Relaxed structures from a DFT study of Nb on Mo's site at the 1/2⟨111⟩ screw dislocation in Mo (Im-3m)

They can include metastable forms and reference structures, such as a clean host or a free molecule. Learned potentials proposed many of the starting structures, and made any amorphous part.

The defect in the dipole's cell (Mo692Nb), relaxed in PBEsol with the first 510 atoms held:
693
Lattice="26.8772 -24.396 1.3538 26.8772 24.396 -1.3538 0 0 8.1315" pbc="T T T"
Mo 27.551 21.079 -1.038
Mo 37.763 12.198 -0.619
Mo 18.612 9.994 -0.378
Mo 33.944 9.976 -0.445
Mo 33.944 14.419 -0.445
Mo 18.619 5.584 -0.28
Mo 22.465 7.778 -0.258
Mo 30.125 7.75 -0.296
Mo 26.304 9.98 -0.275
Mo 22.466 12.197 -0.3
Mo 30.128 12.197 -0.337
Mo 26.304 14.414 -0.275
Mo 22.464 16.616 -0.258
Mo 30.125 16.645 -0.294
Mo 30.104 3.303 -0.164
Mo 26.291 5.543 -0.197
Mo 26.291 18.851 -0.195
Mo 30.104 21.093 -0.162
Mo 18.591 1.157 -0.052
Mo 9.552 3.385 -0.087
Mo 22.445 3.35 -0.132
Mo 26.25 1.105 -0.048
Mo 26.25 23.29 -0.046
Mo 9.573 7.785 0.066
Mo 18.54 -3.298 0.217
Mo 14.756 -1.093 0.219
Mo 40.31 7.77 0.152
Mo 13.46 5.582 0.335
Mo 13.452 9.99 0.295
Mo 36.489 9.981 0.348
Mo 36.489 14.414 0.348
Mo 4.481 -1.073 0.375
Mo 50.574 -1.123 0.409
Mo 14.707 -5.544 0.492
Mo 8.275 1.167 0.533
Mo 17.328 7.789 0.514
Mo 32.672 7.75 0.537
Mo 32.672 12.197 0.495
Mo 32.671 16.646 0.538
Mo 4.43 3.369 0.609
Mo 21.183 9.991 0.593
Mo 28.854 9.975 0.601
Mo 25.027 12.197 0.622
Mo 21.183 14.403 0.593
Mo 28.854 14.42 0.602
Mo 10.887 -7.77 0.749
Mo 13.476 1.164 0.683
Mo 17.332 3.379 0.684
Mo 28.844 5.531 0.683
Mo 46.68 5.524 0.719
Mo 21.181 5.573 0.682
Mo 25.023 7.767 0.661
Mo 25.022 16.627 0.661
Mo 28.843 18.864 0.685
Mo 10.882 -3.336 0.824
Mo 28.804 1.088 0.845
Mo 24.998 3.333 0.777
Mo 8.274 5.585 0.841
Mo 24.997 21.062 0.779
Mo 24.946 -1.106 0.948
Mo 21.143 1.14 0.86
Mo 42.856 7.758 0.922
Mo 7.066 -5.528 0.996
Mo 17.288 -1.068 1.019
Mo 24.905 -18.852 1.096
Mo 24.905 -5.544 1.097
Mo 21.092 -3.304 1.065
Mo 12.16 3.405 1.129
Mo 12.16 7.783 1.13
Mo 39.037 9.986 1.128
Mo 32.578 -18.811 1.182
Mo 21.071 -16.646 1.194
Mo 28.732 -16.617 1.158
Mo 24.893 -14.415 1.175
Mo 21.069 -12.198 1.237
Mo 28.731 -12.198 1.2
Mo 24.893 -9.98 1.175
Mo 21.071 -7.75 1.196
Mo 28.732 -7.779 1.159
Mo 7.031 -1.067 1.238
Mo 17.253 -14.42 1.345
Mo 32.585 -14.402 1.279
Mo 17.252 -9.977 1.346
Mo 17.254 -5.528 1.26
Mo 35.217 7.758 1.334
Mo 16.033 9.992 1.327
Mo 35.216 12.198 1.302
Mo 35.217 16.638 1.335
Mo 13.438 -3.337 1.432
Mo 3.176 1.141 1.397
Mo 49.269 1.088 1.41
Mo 16.046 5.584 1.418
Mo 31.4 9.973 1.448
Mo 31.4 14.422 1.449
Mo 13.434 -12.198 1.52
Mo 13.433 -7.771 1.506
Mo 31.394 5.524 1.536
Mo 19.9 7.787 1.502
Mo 23.747 9.985 1.53
Mo 19.897 12.197 1.456
Mo 27.58 12.197 1.513
Mo 23.747 14.409 1.53
Mo 31.394 18.871 1.538
Mo 10.846 1.166 1.581
Mo 6.988 3.379 1.576
Mo 19.891 3.368 1.649
Mo 23.737 5.558 1.61
Mo 27.576 7.757 1.552
Mo 27.576 16.637 1.553
Mo 23.736 18.836 1.611
Mo 16.045 1.166 1.726
Mo 27.551 3.316 1.671
Mo 27.551 21.079 1.672
Mo 27.5 -23.273 1.845
Mo 9.613 -5.544 1.763
Mo 27.5 -1.123 1.845
Mo 23.697 1.122 1.766
Mo 23.645 -21.079 1.938
Mo 23.645 -3.317 1.94
Mo 19.838 -1.074 1.882
Mo 10.861 5.582 1.923
Mo 41.585 9.981 1.909
Mo 27.46 -18.837 2
Mo 27.46 -5.559 2.001
Mo 5.78 -3.297 2.04
Mo 9.564 -1.092 2.039
Mo 23.621 -16.638 2.058
Mo 31.297 -16.608 2.109
Mo 27.449 -14.409 2.081
Mo 23.616 -12.198 2.098
Mo 27.449 -9.986 2.081
Mo 23.62 -7.758 2.059
Mo 19.802 -5.525 2.075
Mo 15.989 -3.308 2.129
Mo 37.763 7.77 2.105
Mo 37.763 12.198 2.091
Mo 19.796 -14.423 2.162
Mo 31.3 -12.198 2.155
Mo 19.796 -9.974 2.163
Mo 1.927 -1.089 2.201
Mo 14.747 7.785 2.193
Mo 35.164 -14.403 2.285
Mo 15.981 -12.198 2.309
Mo 15.98 -7.759 2.277
Mo 51.823 1.105 2.303
Mo 5.729 1.157 2.31
Mo 14.768 3.384 2.347
Mo 18.612 9.994 2.332
Mo 33.944 9.976 2.265
Mo 33.944 14.419 2.266
Mo 47.969 3.303 2.419
Mo 18.619 5.584 2.431
Mo 30.125 7.75 2.415
Mo 26.304 9.98 2.436
Mo 22.466 12.197 2.411
Mo 30.128 12.197 2.373
Mo 26.304 14.414 2.436
Mo 30.125 16.645 2.417
Mo 12.16 -9.986 2.483
Mo 12.16 -5.555 2.483
Mo 12.159 -1.109 2.486
Mo 30.104 3.303 2.546
Mo 26.291 5.543 2.514
Mo 22.465 7.778 2.452
Mo 22.464 16.616 2.452
Mo 26.291 18.851 2.515
Mo 30.104 21.093 2.549
Mo 9.552 3.385 2.624
Mo 22.445 3.35 2.579
Mo 26.25 1.105 2.663
Mo 18.591 1.157 2.659
Mo 26.25 23.29 2.665
Mo 26.199 -21.062 2.832
Mo 8.331 -3.307 2.838
Mo 26.198 -3.333 2.834
Mo 22.392 -1.089 2.766
Mo 9.573 7.785 2.777
Mo 22.353 -18.865 2.926
Mo 30.016 -18.822 2.929
Mo 26.174 -16.628 2.949
Mo 26.174 -7.768 2.95
Mo 22.352 -5.531 2.928
Mo 18.54 -3.298 2.928
Mo 14.756 -1.093 2.93
Mo 40.31 7.77 2.862
Mo 22.342 -14.42 3.009
Mo 30.013 -14.404 3.018
Mo 26.17 -12.198 2.989
Mo 22.342 -9.975 3.01
Mo 30.013 -9.992 3.018
Mo 13.46 5.582 3.046
Mo 13.452 9.99 3.005
Mo 18.525 -16.647 3.072
Mo 33.869 -16.606 3.099
Mo 18.525 -12.198 3.116
Mo 18.525 -7.75 3.074
Mo 4.481 -1.073 3.086
Mo 50.574 -1.123 3.12
Mo 36.489 9.981 3.058
Mo 36.489 14.414 3.059
Mo 14.707 -5.544 3.203
Mo 8.275 1.167 3.243
Mo 17.328 7.789 3.224
Mo 32.672 7.75 3.247
Mo 32.672 12.197 3.205
Mo 32.671 16.646 3.249
Mo 37.745 -14.406 3.317
Mo 14.708 -9.982 3.263
Mo 4.43 3.369 3.32
Mo 21.183 9.991 3.303
Mo 28.854 9.975 3.312
Mo 25.027 12.197 3.332
Mo 21.183 14.403 3.303
Mo 28.854 14.42 3.313
Mo 13.476 1.164 3.394
Mo 17.332 3.379 3.394
Mo 28.844 5.531 3.393
Mo 46.68 5.524 3.429
Mo 21.181 5.573 3.393
Mo 25.023 7.767 3.371
Mo 25.022 16.627 3.372
Mo 28.844 18.864 3.396
Mo 10.887 -7.77 3.459
Mo 10.882 -3.336 3.535
Mo 24.998 3.333 3.488
Mo 24.997 21.062 3.489
Mo 21.143 1.14 3.571
Mo 28.804 1.088 3.556
Mo 8.274 5.585 3.552
Mo 42.856 7.758 3.633
Mo 28.753 -21.045 3.743
Mo 7.066 -5.528 3.707
Mo 17.288 -1.068 3.73
Mo 24.946 -1.106 3.658
Mo 24.905 -18.852 3.806
Mo 24.905 -5.544 3.808
Mo 21.092 -3.304 3.775
Mo 12.16 3.405 3.839
Mo 12.16 7.783 3.84
Mo 39.037 9.986 3.839
Mo 32.578 -18.811 3.893
Mo 21.071 -16.646 3.905
Mo 28.732 -16.617 3.869
Mo 24.893 -14.415 3.885
Mo 21.069 -12.198 3.948
Mo 28.731 -12.198 3.911
Mo 24.893 -9.98 3.886
Mo 21.071 -7.75 3.906
Mo 28.732 -7.779 3.869
Mo 7.031 -1.067 3.949
Mo 32.585 -14.402 3.989
Mo 17.254 -5.528 3.97
Mo 35.217 7.758 4.045
Mo 16.033 9.992 4.037
Mo 35.216 12.198 4.013
Mo 35.217 16.638 4.045
Mo 17.253 -14.42 4.055
Mo 17.253 -9.977 4.056
Mo 13.438 -3.337 4.143
Mo 3.176 1.141 4.108
Mo 49.269 1.088 4.12
Mo 16.046 5.584 4.129
Mo 13.434 -12.198 4.23
Mo 13.433 -7.771 4.217
Mo 31.394 5.524 4.246
Mo 19.9 7.787 4.213
Mo 23.747 9.985 4.24
Mo 31.4 9.973 4.158
Mo 19.897 12.197 4.166
Mo 27.58 12.197 4.223
Mo 23.747 14.409 4.24
Mo 31.4 14.422 4.159
Mo 31.394 18.871 4.248
Mo 10.846 1.166 4.292
Mo 6.988 3.379 4.286
Mo 23.737 5.558 4.321
Mo 27.576 7.757 4.262
Mo 27.576 16.637 4.264
Mo 23.736 18.836 4.321
Mo 16.045 1.166 4.437
Mo 27.551 3.316 4.381
Mo 19.891 3.368 4.359
Mo 27.551 21.079 4.383
Mo 9.613 -5.544 4.473
Mo 23.697 1.122 4.476
Mo 27.5 -23.273 4.556
Mo 23.645 -21.079 4.649
Mo 19.838 -1.074 4.593
Mo 27.5 -1.123 4.556
Mo 10.861 5.582 4.634
Mo 41.585 9.981 4.619
Mo 27.46 -18.837 4.71
Mo 27.46 -5.559 4.711
Mo 23.645 -3.317 4.651
Mo 9.564 -1.092 4.749
Mo 23.621 -16.638 4.768
Mo 31.297 -16.608 4.82
Mo 27.449 -14.409 4.792
Mo 23.616 -12.198 4.809
Mo 27.449 -9.986 4.792
Mo 23.62 -7.758 4.77
Mo 19.802 -5.525 4.785
Mo 5.78 -3.298 4.751
Mo 15.989 -3.308 4.839
Mo 37.763 7.77 4.815
Mo 37.763 12.198 4.802
Mo 19.796 -14.423 4.873
Mo 31.3 -12.198 4.865
Mo 19.796 -9.974 4.874
Mo 1.927 -1.089 4.911
Mo 14.747 7.785 4.903
Mo 35.164 -14.403 4.996
Mo 15.981 -12.198 5.019
Mo 15.98 -7.759 4.987
Mo 51.823 1.105 5.013
Mo 5.729 1.157 5.021
Mo 18.612 9.994 5.043
Mo 33.944 9.976 4.976
Mo 33.944 14.419 4.976
Mo 47.969 3.303 5.129
Mo 14.768 3.384 5.058
Mo 18.619 5.584 5.141
Mo 30.125 7.75 5.125
Mo 26.304 9.98 5.146
Mo 22.466 12.197 5.121
Mo 30.128 12.197 5.084
Mo 26.304 14.414 5.146
Mo 30.125 16.645 5.127
Mo 12.16 -9.986 5.193
Mo 12.16 -5.555 5.193
Mo 12.159 -1.109 5.196
Mo 26.291 5.543 5.224
Mo 22.465 7.778 5.163
Mo 22.464 16.616 5.163
Mo 26.291 18.851 5.226
Mo 30.104 3.303 5.257
Mo 9.552 3.385 5.334
Mo 22.445 3.35 5.289
Mo 30.104 21.093 5.259
Mo 26.25 1.105 5.373
Mo 18.591 1.157 5.369
Mo 26.25 23.29 5.375
Mo 26.199 -21.062 5.543
Mo 8.331 -3.307 5.549
Mo 26.198 -3.333 5.544
Mo 22.392 -1.089 5.476
Mo 9.573 7.785 5.487
Mo 22.353 -18.865 5.636
Mo 30.016 -18.822 5.64
Mo 22.352 -5.531 5.639
Mo 18.54 -3.298 5.638
Mo 14.756 -1.093 5.64
Mo 40.31 7.77 5.573
Mo 26.174 -16.628 5.66
Mo 22.342 -14.42 5.719
Mo 30.013 -14.404 5.729
Mo 26.17 -12.198 5.7
Mo 22.342 -9.975 5.72
Mo 30.013 -9.992 5.729
Mo 26.174 -7.768 5.661
Mo 13.452 9.99 5.716
Mo 18.525 -16.647 5.783
Mo 33.869 -16.606 5.809
Mo 18.525 -12.198 5.827
Mo 18.525 -7.75 5.785
Mo 4.481 -1.073 5.796
Mo 50.574 -1.123 5.83
Mo 13.46 5.582 5.756
Mo 36.489 9.981 5.769
Mo 36.489 14.414 5.769
Mo 14.707 -5.544 5.913
Mo 17.328 7.789 5.935
Mo 32.672 12.197 5.916
Mo 37.745 -14.406 6.027
Mo 14.708 -9.982 5.973
Mo 8.275 1.167 5.954
Mo 4.43 3.369 6.03
Mo 32.672 7.75 5.958
Mo 21.183 9.991 6.014
Mo 28.854 9.975 6.022
Mo 25.027 12.197 6.043
Mo 21.183 14.403 6.014
Mo 28.854 14.42 6.024
Mo 32.671 16.646 5.96
Mo 13.476 1.164 6.105
Mo 17.332 3.379 6.105
Mo 28.844 5.531 6.104
Mo 46.68 5.524 6.14
Mo 21.181 5.573 6.103
Mo 25.023 7.767 6.082
Mo 25.022 16.627 6.083
Mo 28.844 18.864 6.107
Mo 10.887 -7.77 6.17
Mo 10.882 -3.336 6.245
Mo 24.998 3.333 6.198
Mo 24.997 21.062 6.2
Mo 21.143 1.14 6.281
Mo 28.804 1.088 6.266
Mo 8.274 5.585 6.262
Mo 42.856 7.758 6.343
Mo 7.066 -5.528 6.417
Mo 17.288 -1.068 6.44
Mo 24.946 -1.106 6.369
Mo 28.753 -21.045 6.454
Mo 24.905 -18.852 6.517
Mo 24.905 -5.544 6.518
Mo 21.092 -3.304 6.486
Mo 39.037 9.986 6.549
Mo 32.578 -18.811 6.603
Mo 21.071 -16.646 6.615
Mo 28.732 -16.617 6.579
Mo 24.893 -14.415 6.596
Mo 28.731 -12.198 6.621
Mo 24.893 -9.98 6.596
Mo 21.071 -7.75 6.617
Mo 28.732 -7.779 6.58
Mo 12.16 3.405 6.55
Mo 12.16 7.783 6.551
Mo 32.585 -14.402 6.7
Mo 21.069 -12.198 6.658
Mo 17.254 -5.528 6.681
Mo 7.031 -1.067 6.659
Mo 16.033 9.992 6.748
Mo 35.216 12.198 6.724
Mo 17.253 -14.42 6.766
Mo 17.253 -9.977 6.767
Mo 3.176 1.141 6.819
Mo 49.269 1.088 6.83
Mo 16.046 5.584 6.839
Mo 35.217 7.758 6.756
Mo 35.217 16.638 6.756
Mo 13.434 -12.198 6.941
Mo 13.433 -7.771 6.927
Mo 13.438 -3.337 6.854
Mo 19.9 7.787 6.924
Mo 31.4 9.973 6.869
Mo 19.897 12.197 6.877
Mo 27.58 12.197 6.934
Mo 31.4 14.422 6.87
Mo 10.846 1.166 7.003
Mo 6.988 3.379 6.997
Mo 31.394 5.524 6.957
Mo 23.737 5.558 7.032
Mo 27.576 7.757 6.973
Mo 23.747 9.985 6.951
Mo 23.747 14.409 6.951
Mo 27.576 16.637 6.974
Mo 23.736 18.836 7.032
Mo 31.394 18.871 6.959
Mo 16.045 1.166 7.148
Mo 27.551 3.316 7.092
Mo 19.891 3.368 7.07
Mo 9.613 -5.544 7.184
Mo 23.697 1.122 7.187
Mo 27.5 -23.273 7.266
Mo 19.838 -1.074 7.304
Mo 27.5 -1.123 7.266
Mo 10.861 5.582 7.345
Mo 41.585 9.981 7.329
Mo 23.645 -21.079 7.359
Mo 27.46 -18.837 7.421
Mo 27.46 -5.559 7.421
Mo 23.645 -3.317 7.361
Mo 23.621 -16.638 7.479
Mo 31.297 -16.608 7.53
Mo 27.449 -14.409 7.502
Mo 23.616 -12.198 7.519
Mo 27.449 -9.986 7.502
Mo 23.62 -7.758 7.48
Mo 19.802 -5.525 7.496
Mo 5.78 -3.297 7.462
Mo 15.989 -3.308 7.55
Mo 9.564 -1.092 7.46
Mo 37.763 7.77 7.526
Mo 19.796 -14.423 7.583
Mo 31.3 -12.198 7.575
Mo 19.796 -9.974 7.584
Mo 1.927 -1.089 7.622
Mo 14.747 7.785 7.614
Mo 35.164 -14.403 7.705
Mo 15.981 -12.198 7.729
Mo 15.98 -7.759 7.698
Mo 51.823 1.105 7.724
Mo 5.729 1.157 7.732
Mo 47.969 3.303 7.84
Mo 14.768 3.384 7.769
Mo 12.16 -9.986 7.904
Mo 12.16 -5.555 7.904
Mo 12.159 -1.109 7.907
Mo 22.392 -1.089 8.187
Mo 26.199 -21.062 8.253
Mo 22.353 -18.865 8.346
Mo 22.352 -5.531 8.349
Mo 8.33 -3.307 8.26
Mo 26.198 -3.333 8.254
Mo 30.016 -18.822 8.35
Mo 26.174 -16.628 8.37
Mo 22.342 -14.42 8.429
Mo 30.013 -14.404 8.439
Mo 26.17 -12.198 8.41
Mo 22.342 -9.975 8.43
Mo 30.013 -9.992 8.439
Mo 26.174 -7.768 8.371
Mo 18.525 -16.647 8.493
Mo 33.869 -16.606 8.519
Mo 18.525 -12.198 8.537
Mo 18.525 -7.75 8.495
Mo 37.745 -14.406 8.737
Mo 14.708 -9.982 8.684
Mo 28.753 -21.045 9.164
Mo 14.742 12.197 -0.549
Mo 18.612 14.4 -0.378
Mo 44.131 5.528 -0.096
Mo 40.317 3.339 0.076
Mo 33.856 -3.38 0.22
Mo 37.697 -1.129 0.223
Mo 46.768 -3.369 0.291
Mo 42.928 -1.166 0.366
Mo 36.49 5.544 0.408
Mo 46.717 1.073 0.525
Mo 17.322 12.197 0.467
Mo 37.745 -9.991 0.605
Mo 37.731 -5.593 0.57
Mo 36.438 1.098 0.681
Mo 32.655 3.298 0.683
Mo 21.181 18.82 0.681
Mo 41.627 -7.789 0.837
Mo 42.867 3.308 0.773
Mo 28.751 -3.35 1.032
Mo 41.661 -3.385 0.993
Mo 32.602 -1.157 0.954
Mo 45.498 -5.586 1.072
Mo 39.047 1.116 1.125
Mo 39.037 5.556 1.129
Mo 32.575 -5.585 1.18
Mo 49.322 -3.351 1.221
Mo 32.584 -9.995 1.278
Mo 36.416 -3.384 1.265
Mo 45.47 -1.158 1.3
Mo 16.034 14.401 1.327
Mo 36.456 -12.199 1.449
Mo 36.449 -7.785 1.414
Mo 35.205 3.311 1.483
Mo 19.9 16.607 1.502
Mo 40.329 -9.992 1.648
Mo 41.636 1.092 1.573
Mo 45.418 3.297 1.57
Mo 40.343 -5.586 1.693
Mo 31.357 1.074 1.729
Mo 41.584 5.545 1.848
Mo 44.206 -7.792 1.867
Mo 35.144 -1.168 1.89
Mo 31.302 -3.369 1.964
Mo 44.209 -3.381 2.033
Mo 40.346 -1.175 2.019
Mo 31.296 -7.789 2.109
Mo 35.144 -5.587 2.193
Mo 48.022 -1.142 2.213
Mo 37.759 3.337 2.179
Mo 14.741 12.196 2.161
Mo 35.162 -9.996 2.283
Mo 18.613 14.4 2.332
Mo 44.167 1.068 2.372
Mo 33.943 5.527 2.351
Mo 39.037 -12.199 2.482
Mo 39.038 -7.787 2.483
Mo 39.042 -3.413 2.509
Mo 33.907 1.068 2.591
Mo 44.131 5.527 2.615
Mo 42.929 -5.591 2.774
Mo 30.052 -1.14 2.751
Mo 40.316 3.336 2.787
Mo 30.014 -5.574 2.928
Mo 33.858 -3.38 2.93
Mo 37.718 -1.163 2.934
Mo 46.77 -3.37 3
Mo 33.876 -12.198 3.143
Mo 33.867 -7.792 3.095
Mo 42.925 -1.165 3.078
Mo 36.49 5.545 3.119
Mo 46.716 1.073 3.235
Mo 17.321 12.197 3.178
Mo 37.744 -9.992 3.315
Mo 37.733 -5.589 3.274
Mo 36.44 1.092 3.39
Mo 32.655 3.298 3.394
Mo 21.182 18.821 3.392
Mo 41.627 -7.789 3.548
Mo 42.867 3.308 3.483
Mo 28.75 -3.35 3.743
Mo 41.653 -3.385 3.7
Mo 32.603 -1.158 3.665
Mo 45.497 -5.586 3.782
Mo 39.038 1.106 3.836
Mo 39.036 5.555 3.839
Mo 32.576 -5.585 3.892
Mo 49.322 -3.351 3.932
Mo 32.584 -9.996 3.989
Mo 36.421 -3.384 3.972
Mo 45.471 -1.158 4.009
Mo 16.035 14.4 4.037
Mo 36.447 -7.789 4.126
Mo 36.455 -12.199 4.16
Mo 35.206 3.308 4.193
Mo 19.901 16.606 4.212
Mo 41.634 1.091 4.284
Mo 45.418 3.298 4.28
Mo 40.329 -9.992 4.36
Mo 40.34 -5.589 4.4
Mo 31.358 1.074 4.439
Mo 44.206 -7.793 4.579
Mo 35.149 -1.164 4.596
Mo 41.583 5.545 4.558
Mo 31.303 -3.369 4.674
Mo 44.215 -3.38 4.743
Mo 40.354 -1.165 4.735
Mo 31.296 -7.788 4.819
Mo 35.144 -5.59 4.899
Mo 48.022 -1.141 4.924
Mo 37.758 3.337 4.889
Mo 14.741 12.197 4.872
Mo 35.163 -9.995 4.994
Mo 18.612 14.4 5.043
Mo 44.167 1.068 5.083
Mo 33.943 5.527 5.062
Mo 39.037 -12.199 5.193
Mo 39.035 -7.787 5.19
Mo 39.032 -3.413 5.165
Mo 33.907 1.068 5.302
Mo 44.13 5.527 5.325
Mo 42.929 -5.588 5.48
Mo 30.053 -1.141 5.462
Mo 40.316 3.336 5.497
Mo 30.015 -5.575 5.639
Mo 33.864 -3.381 5.64
Mo 46.77 -3.369 5.711
Mo 37.727 -1.173 5.65
Mo 33.867 -7.792 5.806
Mo 42.93 -1.169 5.784
Mo 36.489 5.545 5.829
Mo 33.875 -12.199 5.854
Mo 46.716 1.073 5.945
Mo 17.322 12.196 5.889
Mo 37.745 -9.992 6.026
Mo 37.731 -5.586 5.98
Mo 36.438 1.093 6.101
Mo 32.656 3.298 6.105
Mo 21.181 18.821 6.103
Mo 42.869 3.311 6.192
Mo 41.625 -7.785 6.259
Mo 41.657 -3.385 6.407
Mo 32.604 -1.158 6.374
Mo 45.499 -5.586 6.493
Mo 28.75 -3.35 6.454
Mo 39.028 1.116 6.546
Mo 39.036 5.556 6.549
Mo 32.576 -5.585 6.601
Mo 49.322 -3.351 6.643
Mo 32.584 -9.995 6.699
Mo 36.412 -3.385 6.678
Mo 45.472 -1.157 6.72
Mo 16.033 14.402 6.748
Mo 36.447 -7.788 6.836
Mo 36.455 -12.199 6.871
Mo 35.206 3.309 6.903
Mo 19.901 16.606 6.923
Mo 41.636 1.097 6.993
Mo 45.419 3.298 6.991
Mo 40.329 -9.991 7.07
Mo 40.342 -5.594 7.103
Mo 31.357 1.073 7.15
Mo 44.206 -7.792 7.288
Mo 35.146 -1.165 7.307
Mo 41.583 5.544 7.269
Mo 31.305 -3.369 7.384
Mo 40.376 -1.131 7.446
Mo 31.295 -7.789 7.53
Mo 44.218 -3.38 7.453
Mo 35.145 -5.587 7.612
Mo 48.022 -1.142 7.635
Mo 37.758 3.34 7.6
Mo 35.163 -9.994 7.704
Mo 44.168 1.067 7.793
Mo 33.942 5.528 7.772
Mo 39.037 -12.199 7.903
Mo 39.037 -7.787 7.902
Nb 39.037 -3.383 7.903
Mo 33.905 1.068 8.013
Mo 42.928 -5.588 8.193
Mo 30.052 -1.141 8.172
Mo 30.015 -5.574 8.35
Mo 33.867 -7.791 8.517
Mo 33.875 -12.199 8.564
